Relaxed crystal structures

MoCr4 (I4/m), relaxed in r2SCAN:
{"group": "I4/m", "cell": {"a": 6.691, "c": 3.008}, "sites": [["Mo", "2a", 0, 0, 0], ["Cr", "8h", 0.2, 0.4033, 0]]}

CrP (Pnma), no spin, relaxed in r2SCAN:
{"group": "Pnma", "cell": {"a": 5.314, "b": 3.058, "c": 5.892}, "sites": [["Cr", "4c", 0.0087, 0.25, 0.1889], ["P", "4c", 0.1829, 0.25, 0.5663]]}

CrP (Pnma), relaxed in PBEsol:
{"group": "Pnma", "cell": {"a": 5.279, "b": 3.017, "c": 5.89}, "sites": [["Cr", "4c", 0.0087, 0.25, 0.1895], ["P", "4c", 0.1815, 0.25, 0.564]]}

V4Cr5 (I4/mmm), relaxed in r2SCAN:
{"group": "I4/mmm", "cell": {"a": 8.859, "c": 2.918}, "sites": [["V", "8i", 0.3296, 0, 0], ["Cr", "2a", 0, 0, 0], ["Cr", "8h", 0.3334, 0.3334, 0]]}

V4Cr5 (I4/mmm), relaxed in r2SCAN:
{"group": "I4/mmm", "cell": {"a": 2.941, "c": 26.524}, "sites": [["Cr", "2a", 0, 0, 0], ["Cr", "4e", 0, 0, 0.1111], ["Cr", "4e", 0, 0, 0.2232], ["V", "4e", 0, 0, 0.3347], ["V", "4e", 0, 0, 0.4444]]}

Cr3Al (Pm-3n), relaxed in r2SCAN:
{"group": "Pm-3n", "cell": {"a": 4.88}, "sites": [["Cr", "6c", 0.25, 0, 0.5], ["Al", "2a", 0, 0, 0]]}

Cr3Al (P4/mmm), relaxed in r2SCAN:
{"group": "P4/mmm", "cell": {"a": 2.993, "c": 5.965}, "sites": [["Al", "1a", 0, 0, 0], ["Cr", "2h", 0.5, 0.5, 0.2597], ["Cr", "1b", 0, 0, 0.5]]}
